Relaxed structures from a DFT study of C on O's site in a stack of monoclinic ZrO2(010) between TiN(001) electrodes

They can include metastable forms and reference structures, such as a clean host or a free molecule. Learned potentials proposed many of the starting structures, and made any amorphous part.

A periodic cell (CN60O111Ti60Zr56, net moment 0.6 μB), relaxed in r2SCAN:
288
Lattice="10.6607 0 0 3.6445 10.1684 0 0.1102 0.0105 29.9772" pbc="T T T"
Ti 9.594 1.484 0.015
Ti 5.557 2.384 0.027
N 5.845 4.421 0.05
Ti 3.769 4.852 0.049
N 12.327 5.254 0.041
Ti 10.244 5.723 0.021
Ti 4.455 8.976 0.036
Ti 3.146 0.611 0.07
N 7.573 1.903 0.063
Ti 7.879 4.008 0.093
Ti 6.163 6.51 0.051
Ti 12.624 7.276 0.075
N 10.596 7.791 0.062
Ti 8.521 8.161 0.081
N 6.455 8.653 0.058
Ti 10.859 9.958 0.096
Ti 9.976 3.551 2.05
Ti 5.196 0.181 2.105
N 3.118 0.614 2.094
Ti 1.043 1.023 2.055
N 9.644 1.452 2.09
Ti 7.583 1.881 2.149
N 5.502 2.308 2.108
Ti 3.42 2.745 2.096
N 1.368 3.139 2.075
N 7.903 3.997 2.104
N 3.747 4.843 2.097
Ti 12.33 5.255 2.136
N 10.269 5.682 2.108
Ti 8.206 6.125 2.143
N 6.138 6.534 2.113
Ti 4.071 6.952 2.126
N 12.66 7.375 2.121
Ti 10.6 7.794 2.139
N 8.524 8.233 2.131
Ti 6.448 8.657 2.132
N 4.38 9.073 2.091
Ti 12.965 9.51 2.059
N 10.906 9.924 2.143
Ti 5.819 4.413 2.155
N 5.185 0.189 4.212
Ti 3.107 0.617 4.186
N 1.047 1.032 4.188
Ti 9.65 1.45 4.213
N 7.573 1.877 4.234
Ti 5.497 2.305 4.226
N 3.431 2.729 4.201
Ti 1.352 3.147 4.228
N 9.958 3.568 4.212
Ti 7.902 3.987 4.233
N 5.818 4.419 4.232
Ti 3.75 4.835 4.179
N 12.34 5.262 4.234
Ti 10.271 5.679 4.237
N 8.205 6.112 4.225
Ti 6.138 6.535 4.224
N 4.068 6.959 4.207
Ti 12.652 7.396 4.235
N 10.588 7.807 4.244
Ti 8.524 8.235 4.225
N 6.45 8.662 4.217
Ti 4.368 9.098 4.207
N 12.973 9.506 4.22
Ti 10.92 9.922 4.238
Ti 5.174 0.205 6.304
N 3.11 0.617 6.321
Ti 1.048 1.053 6.313
N 9.641 1.458 6.345
Ti 7.563 1.856 6.321
Ti 3.432 2.726 6.297
N 1.361 3.157 6.327
N 7.879 3.986 6.327
Ti 5.804 4.423 6.32
N 3.748 4.847 6.316
Ti 12.36 5.269 6.338
N 10.274 5.686 6.341
Ti 8.204 6.108 6.307
N 6.136 6.544 6.314
Ti 4.062 6.957 6.282
N 12.658 7.392 6.337
N 8.512 8.238 6.327
Ti 6.45 8.664 6.306
N 4.382 9.093 6.313
N 10.9 9.926 6.333
N 5.497 2.303 6.354
Ti 9.95 3.572 6.373
Ti 10.58 7.811 6.369
Ti 12.981 9.512 6.374
N 4.077 6.997 8.333
N 5.174 0.191 8.4
Ti 3.122 0.636 8.444
N 1.04 1.069 8.419
Ti 9.642 1.486 8.413
Ti 5.449 2.253 8.448
N 3.422 2.711 8.38
Ti 1.388 3.127 8.383
Ti 7.873 3.948 8.372
Ti 10.195 5.663 8.385
N 8.209 6.095 8.37
Ti 6.146 6.579 8.379
Ti 12.745 7.401 8.378
Ti 8.446 8.28 8.374
Ti 4.448 9.083 8.367
Ti 10.842 9.977 8.371
N 7.549 1.838 8.464
N 5.832 4.425 8.458
Ti 3.775 4.851 8.512
N 12.352 5.305 8.491
N 10.559 7.807 8.501
N 6.45 8.668 8.492
N 9.928 3.579 8.576
N 13.008 9.517 8.556
O 2.983 0.508 10.433
C 3.822 4.862 10.447
O 6.269 6.585 10.395
O 4.466 9.056 10.43
O 11.869 3.305 10.475
O 7.809 3.669 10.496
O 8.419 8.274 10.533
O 11.028 9.81 10.458
O 5.582 2.39 10.584
O 10.334 5.668 10.599
O 12.555 7.514 10.603
O 9.477 1.5 10.67
Zr 5.821 4.621 10.723
Zr 10.329 7.811 10.659
Zr 12.618 5.379 10.815
Zr 13.242 9.502 10.822
Zr 9.725 3.729 11.012
Zr 6.415 8.527 11.011
Zr 7.215 1.545 11.227
Zr 1.762 1.61 11.497
O 0.604 0.365 12.673
O 10.83 3.023 12.698
O 12.369 9.881 12.74
O 6.086 0.511 12.783
O 5.626 4.755 12.799
O 8.612 5 12.796
O 5.356 7.572 12.752
O 10.591 7.619 12.756
O 6.914 9.695 12.785
O 2.298 5.323 12.901
O 2.833 2.358 13.005
O 8.048 2.426 12.987
Zr 4.435 1.154 13.739
Zr 9.788 1.354 13.712
Zr 4.178 6.079 13.673
Zr 9.54 6.31 13.938
Zr 7.044 4.041 14.044
Zr 10.872 9.295 14.07
Zr 1.498 3.818 14.156
Zr 5.539 9.068 14.177
O 5.027 2.852 14.695
O 3.84 7.869 14.755
O 9.116 8.102 14.758
O 10.358 2.78 15.121
O 10.856 5.31 15.113
O 8.682 0.335 15.243
O 5.478 5.351 15.248
O 0.695 0.222 15.326
O 3.379 0.272 15.278
O 2.877 5.223 15.294
O 8.138 5.383 15.309
O 6.026 0.3 15.387
O 2.305 2.805 15.649
O 11.843 7.979 15.553
O 7.524 2.916 15.709
O 6.527 7.982 15.654
Zr 13.604 9.031 16.244
Zr 4.094 3.842 16.262
Zr 9.289 3.863 16.423
Zr 8.294 9.079 16.363
Zr 12.009 6.25 16.733
Zr 2.041 1.111 16.808
Zr 7.37 1.154 16.819
Zr 6.619 6.241 16.769
O 3.007 7.318 17.413
O 8.348 7.327 17.44
O 3.873 2.16 17.466
O 9.111 2.208 17.576
O 5.196 4.833 17.805
O 10.538 4.88 17.756
O 4.261 9.889 17.835
O 2.528 4.844 17.923
O 7.86 4.856 17.94
O 6.923 9.92 17.94
O 9.597 9.921 17.886
O 12.267 9.916 17.911
O 1.136 2.223 18.231
O 6.479 2.237 18.287
O 5.666 7.276 18.286
O 11.022 7.304 18.252
Zr 3.919 6.202 18.91
Zr 9.278 6.241 18.929
Zr 10.084 1.095 18.977
Zr 4.755 1.152 18.995
Zr 6.547 3.98 19.392
Zr 11.892 3.955 19.366
Zr 5.672 9.015 19.388
Zr 11.003 9.048 19.401
O 4.791 2.909 20.064
O 10.135 2.864 20.065
O 3.909 7.946 20.067
O 9.258 7.96 20.098
O 10.641 5.341 20.44
O 2.634 5.371 20.448
O 0.832 0.244 20.483
O 3.491 0.245 20.505
O 8.81 0.243 20.516
O 6.155 0.26 20.533
O 5.302 5.363 20.503
O 7.979 5.364 20.452
O 2.153 2.867 20.813
O 7.423 2.884 20.884
O 6.616 7.981 20.896
O 11.878 7.972 20.91
Zr 9.193 3.912 21.503
Zr 3.86 3.97 21.525
Zr 13.667 8.978 21.536
Zr 8.351 9.015 21.579
Zr 2.106 1.124 21.99
Zr 6.585 6.242 22.006
Zr 11.879 6.205 21.988
Zr 7.383 1.206 22.095
O 9.116 2.239 22.703
O 3.812 2.274 22.655
O 2.862 7.329 22.725
O 8.282 7.34 22.827
O 10.489 4.772 22.944
O 4.229 9.904 22.982
O 9.521 10.05 23.021
O 2.478 4.798 23.096
O 5.15 4.823 23.065
O 7.783 4.828 23.106
O 1.041 2.246 23.31
O 5.481 7.335 23.321
O 6.881 10.085 23.373
O 10.886 7.252 23.483
O 12.139 10.07 23.477
O 6.45 2.321 23.572
Zr 10.163 1.158 24.146
Zr 9.27 5.945 24.131
Zr 3.843 6.192 24.157
Zr 4.723 1.402 24.26
Zr 10.6 9.002 24.537
Zr 12.047 3.79 24.624
Zr 5.548 8.933 24.593
Zr 6.388 4.194 24.709
O 2.751 2.61 25.489
O 10.248 2.626 25.514
O 4.022 7.782 25.494
O 5.628 0.057 25.616
O 0.875 0.282 25.582
O 5.184 2.862 25.649
O 10.648 4.992 25.563
O 5.183 5.521 25.625
O 2.39 5.648 25.602
O 7.961 5.196 25.694
O 9.639 7.385 25.656
O 6.917 8.217 25.804
O 11.96 8.674 25.97
Zr 11.511 6.642 26.536
Zr 7.86 6.95 26.951
Zr 3.772 3.002 27.312
Zr 4.31 6.761 27.3
Zr 10.14 3.643 27.392
Zr 1.286 0.857 27.572
Zr 5.406 0.189 27.72
O 3.322 0.851 27.724
O 9.883 1.348 27.836
O 1.465 3.023 27.823
Zr 12.872 9.46 27.773
O 10.32 5.676 27.913
O 12.919 7.303 27.93
O 4.368 9.034 27.916
O 5.531 2.234 28.026
O 3.844 4.88 27.954
O 6.19 6.587 27.985
O 8.692 8.361 28.041
O 11.004 10.084 28.018
N 10.054 3.583 29.811
N 1.184 0.997 29.854
N 3.542 2.762 29.906
N 4.187 6.949 29.921
N 13.059 9.489 29.914
N 5.292 0.201 29.961
Ti 1.462 3.237 29.961
N 8.309 6.119 29.962

A periodic cell (CN60O111Ti60Zr56, net moment 0.6 μB), relaxed in r2SCAN:
288
Lattice="10.6607 0 0 3.6445 10.1684 0 0.1102 0.0105 29.9772" pbc="T T T"
Ti 3.05 0.698 0.039
Ti 9.567 1.536 0.012
Ti 5.493 2.445 0.023
N 5.78 4.489 0.046
Ti 3.706 4.918 0.038
N 12.265 5.329 0.029
Ti 10.19 5.806 0.019
Ti 6.088 6.593 0.045
N 10.54 7.862 0.045
N 6.391 8.74 0.048
N 7.513 1.971 0.052
Ti 7.814 4.067 0.072
Ti 12.59 7.343 0.064
Ti 8.457 8.255 0.06
Ti 10.811 10.04 0.075
Ti 9.908 3.623 2.048
Ti 12.903 9.583 2.048
Ti 5.137 0.254 2.09
N 3.055 0.691 2.078
Ti 0.986 1.103 2.081
N 9.584 1.526 2.088
Ti 7.519 1.953 2.139
N 5.44 2.379 2.102
Ti 3.361 2.821 2.088
N 1.306 3.215 2.078
N 7.839 4.071 2.091
Ti 5.756 4.483 2.137
N 3.687 4.916 2.11
Ti 12.269 5.331 2.12
N 10.206 5.757 2.092
Ti 8.142 6.199 2.113
N 6.076 6.609 2.1
Ti 4.012 7.021 2.112
N 12.601 7.448 2.111
Ti 10.541 7.871 2.124
N 8.461 8.31 2.113
Ti 6.382 8.742 2.124
N 4.32 9.152 2.069
N 10.844 9.998 2.13
N 5.12 0.259 4.201
Ti 3.044 0.691 4.179
N 0.983 1.104 4.194
Ti 9.586 1.521 4.212
N 7.508 1.948 4.228
Ti 5.432 2.376 4.215
N 3.368 2.797 4.201
Ti 1.293 3.22 4.217
N 9.893 3.639 4.201
Ti 7.83 4.059 4.218
N 5.755 4.486 4.226
Ti 3.684 4.904 4.212
N 12.274 5.335 4.228
Ti 10.207 5.747 4.22
N 8.139 6.18 4.203
Ti 6.074 6.599 4.198
N 4.002 7.032 4.194
Ti 12.589 7.465 4.216
N 10.523 7.877 4.225
Ti 8.456 8.306 4.211
N 6.383 8.73 4.2
Ti 4.304 9.164 4.204
N 12.909 9.576 4.209
Ti 10.853 9.993 4.228
Ti 5.109 0.28 6.296
N 3.043 0.678 6.317
Ti 0.978 1.119 6.307
N 9.572 1.524 6.347
Ti 7.495 1.929 6.321
Ti 3.364 2.774 6.308
N 1.292 3.224 6.332
Ti 9.877 3.639 6.349
N 7.818 4.047 6.333
Ti 5.757 4.476 6.335
N 3.679 4.911 6.312
Ti 12.261 5.343 6.345
N 10.198 5.754 6.326
Ti 8.143 6.159 6.292
N 6.07 6.603 6.3
Ti 3.994 7.041 6.266
N 12.586 7.46 6.325
Ti 10.514 7.882 6.337
N 8.446 8.303 6.305
Ti 6.384 8.729 6.279
N 4.315 9.158 6.299
N 10.833 9.996 6.324
N 5.43 2.369 6.352
Ti 12.913 9.576 6.36
Ti 3.679 4.946 8.302
N 8.136 6.155 8.333
N 4.001 7.025 8.334
Ti 8.376 8.344 8.342
N 5.105 0.257 8.388
Ti 3.048 0.704 8.441
N 0.97 1.133 8.418
Ti 9.583 1.558 8.426
N 3.35 2.798 8.423
Ti 1.317 3.212 8.405
Ti 7.807 4.014 8.416
Ti 10.133 5.715 8.387
Ti 6.082 6.607 8.391
Ti 12.648 7.455 8.376
N 6.383 8.711 8.439
Ti 4.376 9.095 8.351
Ti 10.787 10.043 8.364
N 7.478 1.909 8.475
Ti 5.377 2.32 8.454
N 9.865 3.639 8.513
N 5.719 4.491 8.497
N 10.485 7.876 8.47
N 12.945 9.569 8.53
N 12.313 5.363 8.553
O 6.206 6.59 10.339
O 2.907 0.508 10.404
O 8.337 8.33 10.447
O 4.404 8.992 10.362
O 10.984 9.882 10.444
O 11.803 3.4 10.5
O 7.781 3.767 10.54
O 10.184 5.759 10.496
O 9.421 1.524 10.609
O 5.513 2.475 10.605
O 12.434 7.576 10.552
Zr 10.242 7.899 10.656
Zr 5.63 4.645 10.763
Zr 13.222 9.537 10.834
Zr 12.468 5.464 10.886
Zr 6.371 8.558 11.002
Zr 7.206 1.625 11.207
Zr 9.671 3.833 11.233
Zr 1.701 1.644 11.477
C 3.74 5.297 11.502
O 0.621 0.22 12.539
O 10.83 2.736 12.668
O 5.566 7.597 12.712
O 10.484 7.77 12.69
O 12.399 9.833 12.743
O 6.135 0.552 12.774
O 6.046 4.802 12.751
O 8.805 4.917 12.841
O 11.525 5.26 12.789
O 6.988 9.719 12.756
O 8.145 2.394 12.949
O 2.804 2.328 12.991
Zr 4.448 5.971 13.428
Zr 4.459 1.131 13.695
Zr 9.887 1.191 13.722
Zr 9.899 6.186 13.902
Zr 1.44 3.723 14.115
Zr 7.231 3.968 14.096
Zr 10.892 9.281 14.096
Zr 5.664 9.017 14.184
O 5.124 2.814 14.608
O 3.974 7.853 14.709
O 3.037 5.024 14.765
O 9.356 7.946 14.886
O 10.388 2.75 15.071
O 0.769 0.227 15.237
O 5.649 5.236 15.243
O 3.465 0.209 15.266
O 8.747 0.248 15.27
O 8.329 5.307 15.312
O 6.086 0.258 15.394
O 10.965 5.183 15.368
O 11.958 7.886 15.502
O 6.664 7.905 15.625
O 2.35 2.78 15.672
O 7.617 2.845 15.768
Zr 4.158 3.811 16.117
Zr 13.72 8.929 16.164
Zr 8.393 8.987 16.346
Zr 9.403 3.828 16.463
Zr 6.717 6.148 16.747
Zr 2.139 1.086 16.784
Zr 7.467 1.086 16.843
Zr 12 6.274 16.835
O 4.001 2.111 17.393
O 3.086 7.256 17.383
O 8.404 7.269 17.499
O 9.218 2.131 17.579
O 5.246 4.746 17.772
O 2.562 4.81 17.825
O 4.349 9.831 17.77
O 10.563 4.824 17.896
O 7.003 9.873 17.929
O 9.672 9.85 17.893
O 7.913 4.785 17.959
O 12.34 9.85 17.956
O 1.225 2.163 18.242
O 5.727 7.197 18.242
O 6.578 2.146 18.337
O 11.052 7.273 18.288
Zr 3.992 6.109 18.86
Zr 10.17 1.011 18.963
Zr 4.808 1.096 18.96
Zr 9.298 6.183 18.981
Zr 5.749 8.935 19.342
Zr 6.594 3.898 19.388
Zr 11.939 3.897 19.361
Zr 11.056 9.029 19.435
O 3.978 7.858 20.026
O 4.828 2.841 20.056
O 10.199 2.787 20.09
O 9.327 7.901 20.146
O 0.909 0.155 20.435
O 2.678 5.288 20.403
O 3.55 0.179 20.494
O 6.209 0.214 20.548
O 5.348 5.289 20.492
O 8.028 5.286 20.48
O 10.685 5.268 20.509
O 8.88 0.182 20.551
O 2.198 2.791 20.814
O 7.474 2.827 20.923
O 6.677 7.898 20.872
O 11.935 7.9 20.915
Zr 9.256 3.833 21.526
Zr 3.889 3.899 21.511
Zr 13.748 8.873 21.495
Zr 8.387 8.956 21.581
Zr 2.147 1.045 21.97
Zr 11.903 6.148 22.014
Zr 6.627 6.153 21.989
Zr 7.462 1.132 22.103
O 3.832 2.213 22.675
O 9.178 2.173 22.744
O 2.902 7.254 22.723
O 8.311 7.276 22.85
O 4.286 9.838 22.915
O 10.494 4.712 23.021
O 9.596 9.98 23.018
O 2.5 4.726 23.089
O 5.174 4.744 23.065
O 7.788 4.773 23.153
O 1.091 2.185 23.301
O 5.507 7.244 23.284
O 6.966 9.977 23.336
O 10.913 7.178 23.525
O 12.187 10.001 23.514
O 6.524 2.24 23.615
Zr 10.249 1.026 24.107
Zr 4.801 1.296 24.206
Zr 9.248 5.897 24.18
Zr 3.872 6.118 24.151
Zr 12.027 3.744 24.629
Zr 5.763 8.739 24.607
Zr 10.628 8.932 24.555
Zr 6.387 4.118 24.735
O 1.051 0.156 25.437
O 4.087 7.726 25.47
O 10.414 2.424 25.62
O 5.041 2.798 25.58
O 10.643 4.88 25.636
O 5.176 5.432 25.643
O 2.372 5.595 25.566
O 9.256 10.145 25.619
O 2.535 2.506 25.696
O 9.682 7.312 25.709
O 8.001 5.021 25.771
O 7.026 7.887 25.782
O 11.98 8.639 25.989
Zr 11.54 6.604 26.55
Zr 1.227 1.062 27.223
Zr 8.04 6.739 27.188
Zr 3.73 3.053 27.343
Zr 4.346 6.803 27.294
Zr 10.034 3.647 27.421
Zr 5.36 0.234 27.702
O 3.216 0.914 27.778
Zr 12.856 9.498 27.79
O 9.855 1.425 27.863
O 1.366 3.154 27.877
O 10.156 5.763 27.884
O 12.926 7.335 27.925
O 4.334 9.211 27.867
O 5.486 2.294 28.005
O 3.801 4.948 27.955
O 6.196 6.619 27.997
O 8.598 8.437 28.024
O 10.96 10.148 27.989
N 9.984 3.66 29.809
N 5.229 0.277 29.943
N 1.117 1.097 29.898
N 3.484 2.842 29.889
N 8.247 6.2 29.9
N 4.141 7.034 29.907
N 13.011 9.556 29.915
Ti 1.393 3.29 29.959
Ti 4.51 9.121 29.97

A periodic cell (N60O112Ti60Zr56, net moment 0.6 μB), relaxed in r2SCAN:
288
Lattice="10.6607 0 0 3.6445 10.1684 0 0.1102 0.0105 29.9772" pbc="T T T"
Ti 3.044 0.673 0.04
Ti 9.559 1.523 0.012
Ti 5.483 2.426 0.025
N 5.774 4.472 0.042
Ti 3.701 4.905 0.033
N 12.257 5.312 0.023
Ti 10.179 5.786 0.02
Ti 6.084 6.576 0.045
N 10.532 7.846 0.047
N 6.385 8.721 0.048
N 7.508 1.952 0.055
Ti 7.806 4.048 0.074
Ti 12.58 7.326 0.063
Ti 8.452 8.237 0.063
Ti 10.805 10.023 0.077
Ti 9.899 3.605 2.048
Ti 12.896 9.562 2.047
Ti 5.128 0.235 2.093
N 3.048 0.67 2.076
Ti 0.979 1.081 2.08
N 9.576 1.506 2.09
Ti 7.51 1.936 2.141
N 5.432 2.359 2.102
Ti 3.355 2.8 2.085
N 1.297 3.195 2.073
N 7.83 4.051 2.093
Ti 5.749 4.463 2.136
N 3.678 4.897 2.096
Ti 12.26 5.314 2.115
N 10.197 5.737 2.093
Ti 8.132 6.178 2.115
N 6.067 6.59 2.101
Ti 4.003 7.005 2.108
N 12.592 7.429 2.109
Ti 10.534 7.849 2.124
N 8.452 8.289 2.117
Ti 6.372 8.72 2.122
N 4.312 9.132 2.072
N 10.835 9.977 2.132
N 5.111 0.235 4.204
Ti 3.035 0.661 4.178
N 0.972 1.081 4.192
Ti 9.572 1.501 4.218
N 7.498 1.926 4.235
Ti 5.425 2.35 4.21
N 3.356 2.773 4.19
Ti 1.277 3.195 4.205
N 9.881 3.617 4.206
Ti 7.823 4.036 4.217
N 5.745 4.463 4.224
Ti 3.675 4.882 4.194
N 12.263 5.311 4.219
Ti 10.193 5.727 4.219
N 8.129 6.157 4.21
Ti 6.066 6.582 4.198
N 3.992 7.01 4.191
Ti 12.576 7.444 4.21
N 10.512 7.856 4.226
Ti 8.449 8.282 4.217
N 6.373 8.706 4.205
Ti 4.292 9.145 4.203
N 12.898 9.555 4.212
Ti 10.843 9.972 4.233
Ti 5.099 0.25 6.299
N 3.03 0.649 6.311
Ti 0.962 1.098 6.304
N 9.558 1.504 6.348
Ti 7.482 1.912 6.331
N 5.418 2.344 6.348
Ti 3.354 2.755 6.289
N 1.277 3.197 6.324
N 7.805 4.026 6.348
Ti 5.744 4.457 6.328
N 3.667 4.884 6.277
Ti 12.255 5.316 6.336
N 10.186 5.73 6.324
Ti 8.126 6.134 6.301
N 6.058 6.579 6.303
Ti 3.978 7.003 6.268
N 12.575 7.436 6.314
Ti 10.503 7.858 6.343
N 8.432 8.275 6.311
Ti 6.37 8.694 6.29
N 4.303 9.135 6.301
N 10.82 9.975 6.329
Ti 9.865 3.615 6.359
Ti 12.9 9.554 6.37
Ti 3.659 4.877 8.283
N 3.985 7.013 8.335
Ti 8.356 8.29 8.349
N 5.091 0.229 8.392
Ti 3.039 0.689 8.425
N 0.958 1.107 8.407
Ti 9.575 1.547 8.424
Ti 5.358 2.314 8.441
N 3.336 2.755 8.396
Ti 1.313 3.174 8.398
Ti 10.148 5.68 8.387
N 8.12 6.129 8.361
Ti 6.046 6.57 8.389
Ti 12.653 7.431 8.36
Ti 4.374 9.07 8.353
Ti 10.751 10.02 8.368
N 7.454 1.886 8.512
N 9.857 3.619 8.549
Ti 7.779 4.023 8.453
N 5.695 4.465 8.502
N 12.303 5.337 8.509
N 10.483 7.85 8.471
N 6.37 8.677 8.461
N 12.93 9.55 8.528
O 2.909 0.49 10.389
O 6.071 6.555 10.379
O 4.389 9.023 10.407
O 11.879 3.383 10.505
O 7.739 3.792 10.532
O 10.319 5.71 10.498
O 12.477 7.512 10.548
O 8.33 8.245 10.481
O 10.958 9.863 10.454
O 9.416 1.525 10.612
O 5.451 2.517 10.636
Zr 10.258 7.853 10.634
Zr 5.392 4.678 10.753
Zr 12.595 5.416 10.786
Zr 13.172 9.527 10.764
Zr 6.371 8.552 10.996
Zr 7.178 1.66 11.155
Zr 9.671 3.803 11.175
Zr 1.757 1.622 11.517
O 3.65 5.457 11.906
O 10.841 2.744 12.641
O 0.726 0.253 12.676
O 10.521 7.786 12.674
O 6.998 9.799 12.736
O 12.447 9.83 12.732
O 6.163 0.595 12.768
O 5.918 4.765 12.765
O 8.824 4.943 12.788
O 11.621 5.268 12.8
O 5.614 7.621 12.759
O 8.154 2.423 12.9
O 2.868 2.441 12.956
Zr 4.502 1.184 13.701
Zr 9.885 1.216 13.703
Zr 4.495 6.093 13.663
Zr 9.937 6.196 13.857
Zr 7.246 4 14.026
Zr 1.429 3.744 14.114
Zr 10.92 9.295 14.078
Zr 5.678 9.121 14.173
O 5.123 2.844 14.66
O 4.021 7.884 14.749
O 3.026 5.093 14.857
O 9.395 7.957 14.873
O 10.388 2.778 15.047
O 3.479 0.25 15.257
O 0.773 0.251 15.303
O 8.756 0.278 15.258
O 5.641 5.295 15.257
O 8.328 5.333 15.264
O 6.095 0.281 15.368
O 10.96 5.205 15.361
O 11.997 7.913 15.496
O 6.686 7.944 15.617
O 2.359 2.796 15.669
O 7.63 2.875 15.715
Zr 4.147 3.827 16.162
Zr 13.72 8.984 16.212
Zr 8.415 9.005 16.321
Zr 9.399 3.866 16.438
Zr 2.152 1.109 16.802
Zr 7.473 1.128 16.817
Zr 6.745 6.198 16.758
Zr 12.031 6.284 16.813
O 3.995 2.139 17.42
O 3.107 7.281 17.388
O 8.431 7.292 17.485
O 9.223 2.161 17.558
O 2.584 4.827 17.829
O 5.265 4.775 17.778
O 4.36 9.852 17.806
O 7.931 4.812 17.94
O 10.581 4.839 17.881
O 7.022 9.89 17.928
O 9.692 9.877 17.874
O 12.357 9.875 17.928
O 1.228 2.188 18.242
O 5.749 7.226 18.247
O 6.584 2.177 18.315
O 11.077 7.288 18.271
Zr 4.008 6.135 18.869
Zr 10.173 1.047 18.963
Zr 4.828 1.106 18.965
Zr 9.324 6.197 18.972
Zr 6.606 3.921 19.383
Zr 11.951 3.922 19.36
Zr 5.761 8.967 19.351
Zr 11.072 9.044 19.417
O 3.996 7.88 20.035
O 10.206 2.815 20.084
O 4.849 2.855 20.058
O 9.341 7.92 20.129
O 0.914 0.184 20.443
O 2.691 5.309 20.402
O 3.562 0.197 20.494
O 6.223 0.229 20.535
O 8.888 0.2 20.532
O 5.36 5.307 20.489
O 8.039 5.305 20.465
O 10.697 5.291 20.5
O 2.208 2.81 20.809
O 7.485 2.842 20.912
O 6.689 7.918 20.872
O 11.944 7.921 20.905
Zr 3.898 3.913 21.509
Zr 9.26 3.853 21.524
Zr 13.755 8.897 21.496
Zr 8.401 8.966 21.575
Zr 2.155 1.063 21.976
Zr 6.634 6.172 21.988
Zr 11.913 6.169 22.012
Zr 7.467 1.15 22.098
O 3.838 2.23 22.675
O 9.184 2.187 22.734
O 2.908 7.274 22.719
O 8.32 7.29 22.842
O 4.295 9.85 22.919
O 10.502 4.728 23.012
O 9.602 9.994 23.011
O 2.506 4.743 23.084
O 5.18 4.759 23.059
O 7.796 4.786 23.14
O 1.095 2.2 23.299
O 5.515 7.258 23.283
O 6.971 9.994 23.34
O 10.916 7.195 23.515
O 12.193 10.015 23.504
O 6.527 2.254 23.603
Zr 10.253 1.041 24.108
Zr 3.876 6.132 24.149
Zr 4.806 1.308 24.206
Zr 9.256 5.906 24.174
Zr 12.036 3.756 24.628
Zr 5.762 8.755 24.609
Zr 10.634 8.944 24.552
Zr 6.389 4.128 24.728
O 1.047 0.168 25.444
O 4.091 7.734 25.47
O 10.407 2.44 25.611
O 5.058 2.805 25.582
O 10.646 4.89 25.628
O 5.177 5.44 25.636
O 2.372 5.613 25.56
O 9.261 10.152 25.614
O 2.55 2.524 25.684
O 9.683 7.321 25.702
O 8.001 5.033 25.755
O 7.027 7.899 25.781
O 11.985 8.643 25.982
Zr 11.533 6.608 26.549
Zr 1.222 1.043 27.247
Zr 8.029 6.736 27.178
Zr 3.731 3.041 27.346
Zr 4.339 6.799 27.294
Zr 10.036 3.645 27.417
Zr 5.355 0.22 27.703
O 3.215 0.896 27.771
Zr 12.851 9.492 27.792
O 9.847 1.411 27.857
O 1.363 3.135 27.875
O 3.797 4.939 27.946
O 10.147 5.755 27.88
O 12.917 7.329 27.925
O 4.331 9.193 27.868
O 5.485 2.276 28.005
O 6.191 6.61 27.992
O 8.598 8.422 28.027
O 10.953 10.127 27.992
N 9.978 3.643 29.806
N 5.224 0.258 29.944
N 1.111 1.079 29.891
N 3.478 2.825 29.882
N 8.239 6.183 29.903
N 4.134 7.017 29.901
N 13.003 9.541 29.916
Ti 1.39 3.275 29.96
Ti 4.501 9.101 29.974
